Relaxed structures from a DFT study of the aqueous equilibrium [La(H2O)9]³⁺ + C2H4O7P2⁴⁻ ⇌ [La(C2H4O7P2)(H2O)5]⁻ + 4 H2O; ligand, in any protonation state: 1-hydroxyethane-1,1-diphosphonate

They can include metastable forms and fragments. Learned potentials proposed many of the starting structures.

A dissolved species (2 C, 16 H, 1 La, 13 O and 2 P atoms, charge -1, singlet), relaxed in B3LYP-D4 in a continuum of water:
34
pbc="F F F"
La 1.485 0.573 -0.042
O -0.755 1.219 0.839
P -2.206 0.768 0.849
O -2.971 1.414 -0.411
O -2.982 1.085 2.093
C -2.254 -1.046 0.469
C -3.697 -1.55 0.433
O -1.519 -1.741 1.505
P -1.38 -1.396 -1.155
O 0.125 -1.295 -0.85
O -1.82 -0.24 -2.083
O -1.797 -2.766 -1.636
H -4.264 -1.073 -0.379
H -3.71 -2.638 0.272
H -4.207 -1.328 1.384
O 1.952 2.444 1.792
O 3.283 2.365 -1.263
O 3.927 -0.49 0.693
O 3.167 -0.178 -1.76
O 0.191 1.537 -2.149
O 1.027 -0.915 2.103
H 1.445 2.358 2.615
H 2.942 -0.731 -2.52
H 3.914 -0.626 -0.296
H 1.586 -1.704 2.168
H 3.416 1.5 -1.746
H 0.694 1.441 -2.972
H -2.052 -1.745 2.317
H 0.113 -1.252 1.925
H -2.63 0.942 -1.231
H -0.578 0.902 -2.229
H 2.832 2.95 -1.89
H 3.855 -1.374 1.084
H 2.869 2.593 2.071

A dissolved species (2 C, 18 H, 1 La, 14 O and 2 P atoms, charge -1, singlet), relaxed in B3LYP-D4 in a continuum of water:
37
pbc="F F F"
La 1.417 0.394 -0.16
O -0.725 1.404 0.732
P -2.219 1.14 0.823
O -2.948 1.769 -0.463
O -2.898 1.648 2.057
C -2.509 -0.674 0.575
C -4.006 -0.985 0.639
O -1.831 -1.325 1.675
P -1.777 -1.239 -1.061
O -0.254 -1.306 -0.83
O -2.109 -0.113 -2.065
O -2.375 -2.583 -1.408
H -4.542 -0.537 -0.21
H -4.159 -2.074 0.601
H -4.443 -0.6 1.572
O 1.594 2.125 1.938
O 2.569 2.82 -1.044
O 4.005 0.074 0.777
O 2.145 -2.309 -0.383
O 3.4 0.463 -1.718
O 0.142 1.347 -2.297
O 0.856 -0.94 2.072
H 0.616 2.162 1.935
H 3.465 -0.024 -2.55
H 4.118 0.087 -0.215
H 1.27 -1.816 2.05
H 2.668 -2.477 -1.181
H 3.174 3.2 -0.39
H 0.595 1.166 -3.133
H -2.02 -2.277 1.642
H -0.112 -1.109 1.958
H -2.704 1.201 -1.258
H -0.706 0.82 -2.326
H 1.206 -2.374 -0.667
H 3.089 2.099 -1.502
H 4.179 -0.84 1.047
H 1.828 1.682 2.768

A dissolved species (2 C, 14 H, 1 La, 12 O and 2 P atoms, charge -1, singlet), relaxed in B3LYP-D4 in a continuum of water:
31
pbc="F F F"
La -0.151 1.552 -0.086
O -1.191 -0.265 -1.368
P -0.981 -1.739 -1.696
O -2.152 -2.45 -2.3
O 0.27 -1.884 -2.695
C -0.387 -2.555 -0.153
C -1.467 -2.493 0.932
O -0.112 -3.928 -0.504
P 1.216 -1.792 0.439
O 0.842 -0.44 1.079
O 1.808 -2.793 1.405
O 2.075 -1.558 -0.826
H -1.095 -2.945 1.864
H -2.359 -3.051 0.608
H -1.763 -1.457 1.146
O -1.184 0.932 2.295
O -0.421 3.476 -2.009
O -0.853 3.877 0.531
O 1.452 3.102 1.491
O 2.057 1.041 -1.355
H 1.112 -1.742 -2.161
H 0.463 -4.29 0.193
H -0.982 1.546 3.019
H -0.544 0.197 2.384
H -0.666 3.976 -1.18
H 0.393 3.886 -2.339
H -1.68 4.076 0.993
H 0.636 3.668 1.406
H 1.494 2.828 2.42
H 2.158 0.051 -1.218
H 2.011 1.174 -2.314

A dissolved species (2 C, 12 H, 1 La, 11 O and 2 P atoms, charge -1, singlet), relaxed in B3LYP-D4 in a continuum of water:
28
pbc="F F F"
La 1.011 2.11 0.515
O 1.076 -0.554 0.459
P -0.173 -1.357 0.764
O 0.244 -2.907 0.99
O -0.942 -0.965 1.999
C -1.249 -1.413 -0.733
C -2.577 -2.091 -0.405
O -0.542 -2.221 -1.701
P -1.472 0.3 -1.495
O -1.107 1.338 -0.411
O -2.897 0.441 -1.978
O -0.422 0.287 -2.622
H -3.171 -2.207 -1.323
H -2.409 -3.087 0.033
H -3.158 -1.492 0.31
O -0.236 1.497 2.737
O 1.734 1.578 -1.932
O 1.326 4.398 0.533
O 3.099 0.868 1.578
H 0.719 -3.287 0.231
H -0.15 -1.581 -2.332
H 0.308 1.47 3.538
H -0.535 0.557 2.575
H 0.942 1.043 -2.271
H 2.5 0.989 -2.001
H 1.385 5.358 0.473
H 2.733 -0.006 1.328
H 3.962 0.931 1.14

A dissolved species (2 C, 14 H, 1 La, 12 O and 2 P atoms, charge -1, singlet), relaxed in B3LYP-D4 in a continuum of water:
31
pbc="F F F"
La 0.772 -0.705 1.092
O -0.153 1.493 0.415
P -0.147 2.096 -1.012
O 1.281 2.097 -1.586
O -0.828 3.449 -1.069
C -1.093 0.901 -2.101
C -2.594 1.178 -2.085
O -0.625 1.117 -3.457
P -0.777 -0.886 -1.668
O -1.355 -1.13 -0.25
O -1.377 -1.752 -2.75
O 0.757 -1.024 -1.505
H -3.128 0.467 -2.734
H -2.996 1.082 -1.066
H -2.798 2.198 -2.442
O 1.943 -2.886 0.011
O -1.492 -0.728 2.505
O 1.508 -2.081 3.239
O 2.781 0.604 0.002
O 1.146 1.35 2.802
H 0.334 1.272 -3.399
H 1.494 -3.732 0.159
H 1.582 -2.537 -0.838
H -1.622 -1.469 3.118
H -2.05 -0.931 1.731
H 1.725 -3.018 3.111
H 0.922 -2.059 4.012
H 2.29 1.214 -0.636
H 3.247 1.19 0.616
H 0.639 1.902 2.171
H 0.614 1.328 3.612

A dissolved species (2 C, 12 H, 1 La, 11 O and 2 P atoms, charge -1, singlet), relaxed in B3LYP-D4 in a continuum of water:
28
pbc="F F F"
La 0.932 1.617 -0.181
O -0.896 0.648 -1.449
P -2 -0.303 -0.922
O -2.864 -0.859 -2.044
O -2.776 0.385 0.206
C -1.141 -1.817 -0.229
C -2.054 -2.528 0.777
O -0.875 -2.701 -1.346
P 0.498 -1.422 0.55
O 1.446 -0.937 -0.574
O 0.989 -2.633 1.306
O 0.235 -0.166 1.419
H -1.626 -3.505 1.046
H -3.053 -2.696 0.343
H -2.175 -1.938 1.696
O 1.889 1.824 -2.648
O -1.33 2.502 0.875
O 1.599 2.915 2.037
O 3.453 0.711 0.137
H -1.606 -2.56 -1.976
H 2.776 1.45 -2.777
H 1.331 1.377 -3.304
H -1.953 1.73 0.691
H -1.299 2.588 1.84
H 0.918 2.94 2.728
H 2.396 2.585 2.481
H 4.102 0.954 -0.542
H 3.085 -0.16 -0.141

A dissolved species (2 C, 14 H, 1 La, 12 O and 2 P atoms, charge -1, singlet), relaxed in B3LYP-D4 in a continuum of water:
31
pbc="F F F"
La 0.761 -0.704 1.116
O -0.17 1.496 0.462
P -0.164 2.131 -0.95
O 1.27 2.178 -1.505
O -0.876 3.469 -0.982
C -1.069 0.941 -2.08
C -2.573 1.2 -2.095
O -0.57 1.184 -3.42
P -0.742 -0.849 -1.67
O -1.339 -1.123 -0.266
O -1.316 -1.704 -2.775
O 0.791 -0.975 -1.487
H -2.781 2.223 -2.44
H -3.083 0.494 -2.769
H -2.998 1.082 -1.089
O 1.991 -2.828 0.011
O -1.523 -0.727 2.504
O 1.451 -2.086 3.278
O 2.751 0.752 0.169
O 1.092 1.329 2.866
H 0.382 1.366 -3.333
H 1.569 -3.691 0.143
H 1.62 -2.474 -0.832
H -1.663 -1.471 3.11
H -2.085 -0.916 1.73
H 1.561 -3.046 3.183
H 0.913 -1.97 4.077
H 3.393 0.226 -0.329
H 2.273 1.318 -0.517
H 0.598 1.885 2.228
H 0.534 1.291 3.658

A dissolved species (2 C, 14 H, 1 La, 12 O and 2 P atoms, charge -1, singlet), relaxed in B3LYP-D4 in a continuum of water:
31
pbc="F F F"
La -0.056 -0.988 -1.468
O 0.387 1.34 -0.818
P 1.283 1.876 0.326
O 2.645 1.176 0.288
O 1.362 3.397 0.327
C 0.463 1.485 1.976
C 1.521 1.057 3
O -0.159 2.709 2.439
P -0.88 0.199 1.866
O -0.285 -0.94 0.991
O -1.193 -0.274 3.274
O -2.087 0.842 1.164
H 1.937 0.068 2.758
H 2.351 1.779 3.03
H 1.07 1.005 4.002
O -0.876 -2.446 -3.525
O 2.478 -1.128 -0.887
O -2.525 -0.237 -1.136
O -0.643 -3.296 -0.242
O -0.351 0.845 -3.402
H 0.233 3.418 1.889
H -1.495 -3.174 -3.358
H -1.238 -1.976 -4.294
H 2.704 -1.831 -0.26
H 2.623 -0.251 -0.391
H -2.45 0.204 -0.218
H -3.166 -0.956 -1.034
H -0.735 -2.782 0.589
H -1.512 -3.698 -0.402
H -1.25 1.019 -3.722
H -0.156 1.56 -2.765

A dissolved species (2 C, 16 H, 1 La, 13 O and 2 P atoms, charge -1, singlet), relaxed in B3LYP-D4 in a continuum of water:
34
pbc="F F F"
La 1.497 0.466 -0.111
O -0.737 1.218 0.716
P -2.202 0.815 0.663
O -2.883 1.452 -0.65
O -3.024 1.191 1.859
C -2.303 -1.007 0.325
C -3.764 -1.455 0.257
O -1.628 -1.705 1.399
P -1.4 -1.44 -1.262
O 0.101 -1.362 -0.928
O -1.791 -0.312 -2.243
O -1.838 -2.818 -1.699
H -4.287 -0.978 -0.584
H -3.815 -2.545 0.123
H -4.292 -1.188 1.185
O 2.113 2.043 1.947
O 3.157 2.377 -1.28
O 3.964 -0.478 0.738
O 3.299 -0.179 -1.745
O 0.318 1.357 -2.332
O 0.999 -1.156 1.934
H 1.387 2.214 2.567
H 3.152 -0.718 -2.535
H 4.006 -0.599 -0.253
H 0.039 -1.361 1.801
H 3.896 2.66 -0.721
H -0.497 0.783 -2.389
H -2.171 -1.645 2.203
H 1.055 -0.724 2.799
H -2.547 0.929 -1.441
H -0.011 2.266 -2.26
H 3.448 1.514 -1.693
H 3.901 -1.37 1.111
H 2.857 1.756 2.5

A dissolved species (2 C, 14 H, 1 La, 12 O and 2 P atoms, charge -1, singlet), relaxed in B3LYP-D4 in a continuum of water:
31
pbc="F F F"
La 1.966 0.234 -0.339
O -0.129 1.471 0.326
P -1.637 1.273 0.33
O -2.243 1.792 -1.067
O -2.373 1.942 1.452
C -2.003 -0.546 0.279
C -3.515 -0.779 0.285
O -1.41 -1.161 1.448
P -1.217 -1.35 -1.227
O 0.285 -1.465 -0.915
O -1.452 -0.331 -2.366
O -1.881 -2.689 -1.451
H -3.984 -0.363 -0.617
H -3.727 -1.857 0.321
H -3.974 -0.298 1.163
O 2.275 2.203 1.474
O 3.658 -1.784 0.048
O 3.846 1.084 -1.538
O 0.913 0.895 -2.696
O 1.274 -0.947 1.962
H 1.31 2.333 1.544
H 4.72 1.167 -1.131
H 3.597 -2.272 0.884
H 0.295 -1.016 1.833
H 0.001 0.487 -2.668
H -1.929 -0.91 2.23
H 1.39 -0.388 2.745
H -2 1.109 -1.767
H 0.773 1.846 -2.817
H 4.605 -1.629 -0.09
H 2.566 1.951 2.365

A dissolved species (2 C, 14 H, 1 La, 12 O and 2 P atoms, charge -1, singlet), relaxed in B3LYP-D4 in a continuum of water:
31
pbc="F F F"
La -0.257 1.34 -0.628
O 1.676 0.433 0.538
P 1.708 -0.43 1.822
O 0.929 0.27 2.951
O 3.115 -0.836 2.212
C 0.711 -1.977 1.463
C 1.575 -3.095 0.884
O 0.194 -2.44 2.737
P -0.743 -1.659 0.341
O -1.435 -0.378 0.87
O -0.169 -1.273 -1.045
O -1.622 -2.889 0.34
H 0.969 -3.992 0.681
H 2.373 -3.366 1.591
H 2.043 -2.778 -0.059
O -0.23 2.348 1.803
O -2.85 1.795 -0.012
O -0.429 3.621 -1.982
O 1.599 1.149 -2.511
O -1.613 0.227 -2.717
H -0.014 -1.643 3.256
H -1.114 2.491 2.173
H 0.173 1.59 2.335
H -2.86 0.917 0.423
H -3.471 1.722 -0.753
H 0.017 3.662 -2.843
H -1.312 3.994 -2.135
H 1.269 1.043 -3.418
H 2.187 0.39 -2.368
H -1.212 -0.606 -2.367
H -1.204 0.371 -3.584

A dissolved species (2 C, 18 H, 1 La, 14 O and 2 P atoms, charge -1, singlet), relaxed in B3LYP-D4 in a continuum of water:
37
pbc="F F F"
La -1.547 -0.28 -0.789
O -0.066 1.201 0.489
P 0.71 1.197 1.812
O 0.565 2.479 2.601
O 0.379 -0.072 2.637
C 2.509 1.025 1.34
C 2.907 2.068 0.291
O 3.252 1.238 2.561
P 2.928 -0.678 0.745
O 2.254 -0.944 -0.591
O 4.421 -0.85 0.778
O 2.283 -1.637 1.863
H 3.988 2.012 0.089
H 2.37 1.911 -0.654
H 2.677 3.079 0.66
O -3.145 1.391 0.574
O -2.711 1.338 -2.711
O -2.099 -1.152 -3.033
O 0.032 -2.39 -0.758
O -3.994 -1.328 -0.584
O 0.596 0.378 -2.247
O -1.701 -1.326 1.629
H 4.182 1.016 2.387
H 1.463 -1.183 2.254
H -2.688 1.764 1.345
H -3.964 1.008 0.926
H -3.664 1.471 -2.593
H -2.608 0.427 -3.131
H -1.391 -1.359 -3.659
H 0.046 -2.837 -1.617
H 0.926 -1.952 -0.672
H -4.248 -1.667 0.289
H -4.169 -2.057 -1.201
H 1.312 -0.014 -1.681
H 0.636 -0.107 -3.085
H -1.524 -2.278 1.651
H -0.914 -0.893 2.083

A dissolved species (2 C, 16 H, 1 La, 13 O and 2 P atoms, charge -1, singlet), relaxed in B3LYP-D4 in a continuum of water:
34
pbc="F F F"
La 0.461 -1.265 0.814
O -0.221 1.052 1.434
P -0.028 2.163 0.371
O 1.442 2.587 0.324
O -1.015 3.32 0.556
C -0.423 1.288 -1.234
C 0.046 2.137 -2.423
O 0.236 0.046 -1.196
P -2.253 0.963 -1.399
O -2.654 -0.186 -0.477
O -2.651 0.756 -2.838
O -2.952 2.326 -0.881
H -0.478 3.104 -2.471
H -0.134 1.601 -3.367
H 1.125 2.334 -2.336
O 0.791 -0.496 3.392
O 2.327 -2.939 1.712
O -1.327 -2.541 -0.771
O 1.931 -1.897 -1.423
O -2.023 -1.305 1.859
O 2.683 0.252 0.84
H -2.329 2.823 -0.255
H 0.516 0.392 3.079
H 1.718 -0.399 3.659
H 2.062 -3.576 2.394
H 2.788 -3.465 1.039
H -1.851 -3.234 -0.341
H -1.929 -1.751 -0.816
H 1.43 -1.12 -1.775
H 1.603 -2.663 -1.918
H -2.399 -0.783 1.1
H -2.071 -0.714 2.626
H 2.326 1.166 0.633
H 3.252 0.025 0.09

A dissolved species (2 C, 14 H, 1 La, 12 O and 2 P atoms, charge -1, singlet), relaxed in B3LYP-D4 in a continuum of water:
31
pbc="F F F"
La -0.353 1.339 -0.726
O 1.64 0.48 0.43
P 1.693 -0.308 1.762
O 0.944 0.465 2.862
O 3.105 -0.703 2.142
C 0.678 -1.864 1.512
C 1.519 -3.012 0.96
O 0.2 -2.263 2.822
P -0.811 -1.592 0.422
O -1.48 -0.286 0.919
O -0.279 -1.266 -0.996
O -1.691 -2.817 0.498
H 2.339 -3.252 1.653
H 1.956 -2.743 -0.012
H 0.903 -3.915 0.821
O -0.225 2.49 1.627
O -2.976 1.69 -0.168
O -0.411 3.484 -2.272
O 1.831 0.922 -2.263
O -1.579 0.174 -2.831
H -0.007 -1.442 3.303
H -1.087 2.68 2.027
H 0.187 1.759 2.191
H -2.905 0.85 0.336
H -3.59 1.506 -0.896
H 0.05 3.439 -3.125
H -1.278 3.872 -2.473
H 1.737 0.207 -2.912
H 2.265 0.511 -1.488
H -1.237 -0.661 -2.432
H -1.138 0.254 -3.691

A dissolved species with 12 outer waters (2 C, 36 H, 1 La, 23 O and 2 P atoms, charge -1, singlet), relaxed in B3LYP-D4 in a continuum of water:
64
pbc="F F F"
La 0.79 1.149 0.211
O -1.144 0.415 -1.106
P -2.326 -0.493 -0.703
O -3.142 -0.878 -1.942
O -3.131 0.142 0.423
C -1.603 -2.128 -0.146
C -2.566 -2.857 0.797
O -1.387 -2.924 -1.331
P 0.059 -1.913 0.635
O 1.017 -1.375 -0.453
O 0.504 -3.235 1.234
O -0.073 -0.766 1.659
H -2.206 -3.88 0.976
H -3.569 -2.916 0.349
H -2.65 -2.342 1.763
O 1.056 2.993 -1.671
O -1.447 2.425 0.871
O 1.307 2.374 2.456
O 3.339 0.955 -0.43
H -2.076 -2.658 -1.967
H 1.694 2.548 -2.276
H 0.197 2.97 -2.16
H -2.135 1.733 0.733
H -1.452 2.597 1.837
H 0.484 2.46 2.989
H 1.504 3.264 2.084
H 3.294 1.029 -1.416
H 3.62 0.022 -0.241
O 2.051 4.463 0.734
H 2.964 4.088 0.708
H 1.652 4.162 -0.104
O -2.254 -0.061 3.048
H -1.405 -0.424 2.689
H -2.747 0.065 2.203
O -1.199 2.345 3.632
H -1.652 1.46 3.542
H -1.649 2.821 4.344
O -1.311 2.354 -2.92
H -1.362 1.647 -2.219
H -2.113 2.887 -2.812
O -1.58 -0.323 -4.152
H -2.172 -0.577 -3.4
H -1.514 0.645 -4.057
O -5.58 -2.006 -1.678
H -5.525 -2.574 -0.895
H -4.678 -1.594 -1.746
O -0.457 -3.919 3.69
H 0.271 -3.722 4.297
H -0.115 -3.656 2.799
O 3.664 -1.728 -0.115
H 2.693 -1.695 -0.313
H 3.679 -2.18 0.757
O 2.666 1.23 -3.057
H 2.058 0.448 -3.181
H 3.226 1.274 -3.846
O 3.041 -3.125 2.266
H 2.119 -3.217 1.914
H 3.381 -4.031 2.319
O 1.018 -0.903 -3.154
H 0.92 -1.12 -2.195
H 0.108 -0.718 -3.478
O 4.485 3.153 0.739
H 5.186 3.496 0.165
H 4.171 2.326 0.299

A dissolved species with 12 outer waters (2 C, 36 H, 1 La, 23 O and 2 P atoms, charge -1, singlet), relaxed in B3LYP-D4 in a continuum of water:
64
pbc="F F F"
La 0.233 1.979 -0.526
O -1.4 0.494 -1.643
P -2.387 -0.516 -1.003
O -3.142 -1.322 -2.05
O -3.281 0.192 0.011
C -1.343 -1.796 -0.126
C -2.174 -2.552 0.914
O -0.871 -2.717 -1.138
P 0.148 -1.039 0.666
O 1.128 -0.618 -0.442
O 0.733 -2.026 1.663
O -0.338 0.28 1.3
H -1.611 -3.423 1.278
H -3.118 -2.907 0.472
H -2.417 -1.913 1.773
O 1.335 2.174 -2.901
O -2.162 2.611 0.479
O 0.698 3.54 1.506
O 2.885 1.349 -0.045
H -1.591 -2.821 -1.786
H 2.26 1.837 -2.875
H 0.855 1.493 -3.432
H -2.657 1.753 0.38
H -2.066 2.769 1.443
H 0.008 3.43 2.199
H 1.562 3.304 1.923
H 3.389 1.342 -0.888
H 2.522 0.433 0.005
O 2.73 -3.606 0.783
H 3.528 -3.058 0.758
H 2.017 -3.004 1.13
O -0.931 4.094 -1.61
H -1.691 4.22 -1.015
H -0.47 4.947 -1.634
O -2.11 -1.877 -4.507
H -1.322 -1.295 -4.493
H -2.52 -1.697 -3.623
O -0.015 -0.036 -3.903
H -0.559 0.095 -3.081
H 0.73 -0.608 -3.608
O -0.003 -1.911 4.278
H 0.816 -1.811 4.786
H 0.288 -1.96 3.329
O 3.206 2.739 2.29
H 3.227 2.125 3.04
H 3.229 2.167 1.487
O 1.59 -3.964 -1.746
H 0.717 -3.562 -1.549
H 2.07 -3.884 -0.889
O -1.456 3.063 3.165
H -1.459 2.163 3.571
H -1.879 3.656 3.802
O 2.153 -1.364 -2.744
H 2.163 -2.341 -2.665
H 1.752 -1.095 -1.87
O -4.08 0.11 2.624
H -3.814 0.08 1.674
H -3.221 0.165 3.095
O -1.486 0.391 3.662
H -1.028 -0.337 4.135
H -1.078 0.339 2.75
O 3.765 0.861 -2.633
H 3.384 -0.04 -2.768
H 4.565 0.909 -3.176

A dissolved species with 12 outer waters (2 C, 38 H, 1 La, 24 O and 2 P atoms, charge -1, singlet), relaxed in B3LYP-D4 in a continuum of water:
67
pbc="F F F"
La 1.001 -1.02 1.271
O -0.101 1.072 0.288
P -0.136 1.526 -1.195
O 1.293 1.71 -1.716
O -0.987 2.781 -1.369
C -0.955 0.146 -2.159
C -2.476 0.277 -2.079
O -0.602 0.271 -3.55
P -0.444 -1.521 -1.514
O -1.07 -1.686 -0.118
O -0.885 -2.589 -2.505
O 1.079 -1.48 -1.285
H -2.962 -0.577 -2.576
H -2.817 0.311 -1.036
H -2.797 1.201 -2.579
O 1.259 -3.673 0.936
O -0.806 -1.988 2.957
O 3.255 -1.51 2.567
O 2.889 0.42 0.13
O 0.954 0.563 3.375
H 0.358 0.115 -3.662
H 0.944 -4.198 1.689
H 0.843 -4.086 0.13
H -0.794 -1.568 3.83
H -1.699 -1.776 2.578
H 3.678 -2.276 2.102
H 3.158 -1.783 3.492
H 2.405 0.924 -0.572
H 3.279 1.105 0.721
H 1.104 1.47 3.025
H 0.057 0.625 3.788
O -3.23 3.299 -0.008
H -2.396 3.127 -0.529
H -3.156 4.218 0.291
O 4.017 -3.575 0.977
H 4.399 -4.375 1.367
H 3.053 -3.763 0.885
O -2.369 1.354 1.75
H -2.816 2.09 1.27
H -1.535 1.221 1.23
O -3.402 -3.541 -2.02
H -2.496 -3.185 -2.2
H -3.638 -3.162 -1.161
O 1.069 2.909 1.903
H 0.489 3.662 2.086
H 0.591 2.331 1.253
O 0.147 -4.817 -1.26
H -0.233 -4.075 -1.798
H 0.84 -5.201 -1.817
O 3.766 2.469 1.775
H 2.83 2.757 1.893
H 4.043 2.156 2.648
O -3.077 -1.32 1.57
H -2.463 -1.495 0.811
H -3.011 -0.342 1.668
O -1.589 1.007 4.324
H -2.098 0.255 4.664
H -1.961 1.182 3.423
O 2.268 -0.21 -3.394
H 1.994 -0.868 -2.713
H 2.11 0.622 -2.892
O -1.238 3.943 -3.773
H -1.503 4.859 -3.604
H -1.188 3.518 -2.873
O 1.583 3.518 -3.775
H 1.529 2.877 -3.026
H 0.645 3.768 -3.911

A dissolved species with 12 outer waters (2 C, 38 H, 1 La, 24 O and 2 P atoms, charge -1, singlet), relaxed in B3LYP-D4 in a continuum of water:
67
pbc="F F F"
La 1.007 -1.734 0.992
O -0.01 0.451 0.274
P 0.139 1.171 -1.081
O 1.62 1.435 -1.389
O -0.689 2.461 -1.135
C -0.562 0.017 -2.38
C -2.085 0.154 -2.431
O -0.069 0.391 -3.684
P -0.121 -1.762 -2.036
O -0.843 -2.18 -0.735
O -0.509 -2.581 -3.249
O 1.386 -1.787 -1.699
H -2.514 -0.591 -3.117
H -2.528 0.008 -1.438
H -2.36 1.156 -2.787
O 2.174 -3.854 -0.131
O -1.099 -1.976 2.489
O 1.816 -3.486 2.843
O 3.036 -0.216 0.32
O 1.566 -0.376 3.163
H 0.901 0.247 -3.729
H 1.466 -4.549 -0.16
H 2.093 -3.387 -0.99
H -1.156 -1.271 3.174
H -1.911 -1.887 1.932
H 2.056 -3.119 3.708
H 2.563 -4.052 2.589
H 2.626 0.385 -0.354
H 3.261 0.382 1.067
H 2.091 0.436 2.984
H 0.763 -0.098 3.656
O 2.533 3.358 0.384
H 2.27 2.691 -0.299
H 1.678 3.78 0.623
O 2.735 -0.074 -3.341
H 2.415 -0.864 -2.843
H 2.52 0.633 -2.688
O -3.1 2.642 0.188
H -2.283 2.518 -0.355
H -3.107 3.605 0.37
O -1.217 1.913 2.188
H -0.726 1.359 1.522
H -2.042 2.138 1.706
O -2.614 5.413 0.715
H -2.874 5.714 1.599
H -1.68 5.11 0.814
O -0.938 0.179 4.181
H -1.177 0.906 3.542
H -1.304 0.42 5.044
O -0.585 3.223 -3.807
H -0.394 2.296 -4.05
H -0.669 3.141 -2.829
O 3.211 1.676 2.359
H 2.979 2.379 1.689
H 4.027 1.965 2.792
O -0.776 -5.205 -2.789
H -0.702 -4.226 -2.975
H -1.714 -5.415 -2.908
O -0.116 4.195 0.844
H -0.369 3.574 1.558
H -0.306 3.641 0.038
O -3.069 -1.707 0.616
H -2.32 -1.874 -0.02
H -3.67 -2.459 0.508
O 0.11 -5.638 -0.246
H -0.571 -5.31 0.361
H -0.262 -5.483 -1.154

A dissolved species with 12 outer waters (2 C, 42 H, 1 La, 26 O and 2 P atoms, charge -1, singlet), relaxed in B3LYP-D4 in a continuum of water:
73
pbc="F F F"
La 1.105 1.114 -0.122
O -1.234 1.624 0.555
P -2.635 1.085 0.7
O -3.582 1.744 -0.418
O -3.265 1.312 2.05
C -2.644 -0.7 0.217
C -4.074 -1.241 0.125
O -1.921 -1.407 1.242
P -1.755 -0.828 -1.426
O -0.258 -0.742 -1.097
O -2.236 0.353 -2.27
O -2.1 -2.195 -2.03
H -4.633 -0.767 -0.693
H -4.046 -2.324 -0.061
H -4.614 -1.063 1.067
O 1.047 2.949 1.908
O 2.727 3.031 -0.983
O 3.341 0.458 1.279
O 1.172 -2.93 -0.477
O 2.583 0.139 -1.898
O -0.145 2.173 -2.213
O 0.51 -0.453 1.972
H 0.195 2.907 2.404
H 2.505 -0.795 -2.151
H 4.054 0.617 0.616
H 1.177 -1.177 1.969
H 1.653 -3.045 -1.328
H 2.712 3.833 -0.41
H 0.457 1.982 -2.973
H -1.781 -2.341 0.946
H -0.362 -0.853 1.722
H -3.244 1.432 -1.303
H -0.926 1.579 -2.331
H 0.629 -2.113 -0.651
H 3.629 2.654 -0.947
H 3.274 -0.517 1.398
H 1.734 2.671 2.563
O 0.536 0.615 4.451
H 0.381 -0.055 5.133
H 0.483 0.138 3.581
O 4.761 1.097 -0.951
H 5.577 0.804 -1.378
H 3.98 0.627 -1.422
O 2.169 -2.71 -3.031
H 1.27 -2.849 -3.424
H 2.756 -3.319 -3.501
O -0.388 -3.055 -3.942
H -1.019 -2.755 -3.234
H -0.587 -3.994 -4.075
O 2.156 5.125 0.701
H 2.831 5.499 1.287
H 1.69 4.442 1.244
O 2.912 1.873 3.625
H 2.2 1.365 4.069
H 3.186 1.311 2.864
O -5.95 1.123 2.47
H -6.255 0.376 1.934
H -4.977 1.169 2.294
O -1.436 -3.884 0.045
H -1.773 -3.45 -0.776
H -0.465 -3.792 -0.06
O -1.211 2.619 3.567
H -1.938 2.171 3.081
H -0.719 1.895 4.011
O 2.627 -2.173 1.609
H 2.171 -2.561 0.808
H 2.901 -2.915 2.167
O -4.482 -2.625 -3.231
H -3.619 -2.445 -2.776
H -5.147 -2.249 -2.636
O 1.772 1.402 -4.024
H 2.153 0.906 -3.219
H 2.407 2.108 -4.215

A dissolved species with 12 outer waters (2 C, 42 H, 1 La, 26 O and 2 P atoms, charge -1, singlet), relaxed in B3LYP-D4 in a continuum of water:
73
pbc="F F F"
La 1.126 0.576 -0.373
O -1.024 1.688 0.416
P -2.518 1.465 0.515
O -3.252 2.02 -0.794
O -3.17 2.094 1.721
C -2.862 -0.344 0.435
C -4.371 -0.602 0.501
O -2.219 -0.908 1.595
P -2.133 -1.047 -1.146
O -0.618 -1.122 -0.937
O -2.513 -0.052 -2.251
O -2.732 -2.442 -1.33
H -4.884 -0.214 -0.39
H -4.559 -1.684 0.559
H -4.805 -0.124 1.391
O 1.176 2.364 1.796
O 2.074 2.982 -1.179
O 3.774 0.617 0.557
O 1.924 -2.007 -0.618
O 3.061 0.512 -2.026
O -0.203 1.447 -2.503
O 0.486 -0.787 1.862
H 0.239 2.507 1.546
H 3.361 -0.379 -2.259
H 3.857 0.559 -0.431
H 0.644 -1.761 1.868
H 2.366 -2.272 -1.466
H 2.504 3.494 -0.45
H 0.367 1.28 -3.287
H -2.296 -1.89 1.553
H -0.5 -0.732 1.777
H -3.054 1.385 -1.548
H -1.018 0.897 -2.589
H 0.994 -2.288 -0.7
H 2.802 2.625 -1.715
H 3.883 -0.301 0.902
H 1.116 1.908 2.672
O 3.03 4.248 1.073
H 2.355 3.666 1.494
H 3.882 3.789 1.255
O 3.112 -2.775 -2.921
H 4.055 -2.568 -3.007
H 2.679 -2.363 -3.714
O 5.267 2.654 1.568
H 6.031 2.791 0.989
H 4.801 1.862 1.196
O 1.844 0.959 -4.25
H 2.39 0.852 -3.385
H 2.273 1.652 -4.772
O 1.796 -1.637 -5.018
H 2.239 -1.757 -5.871
H 1.824 -0.661 -4.842
O 0.669 0.88 4.042
H 0.643 0.143 3.389
H -0.273 1.165 4.117
O 0.469 -3.552 1.835
H 0.517 -3.955 2.714
H -0.471 -3.656 1.559
O -1.971 1.761 4.151
H -2.402 1.864 3.264
H -2.538 1.138 4.63
O -5.781 2.861 1.8
H -5.884 3.29 2.662
H -4.832 2.581 1.773
O -2.185 -3.621 1.014
H -2.874 -4.235 1.307
H -2.426 -3.345 0.086
O -5.208 -2.702 -2.376
H -5.742 -2.007 -1.966
H -4.303 -2.58 -1.984
O 3.717 -2.015 1.437
H 2.996 -2.155 0.778
H 3.275 -2.039 2.299
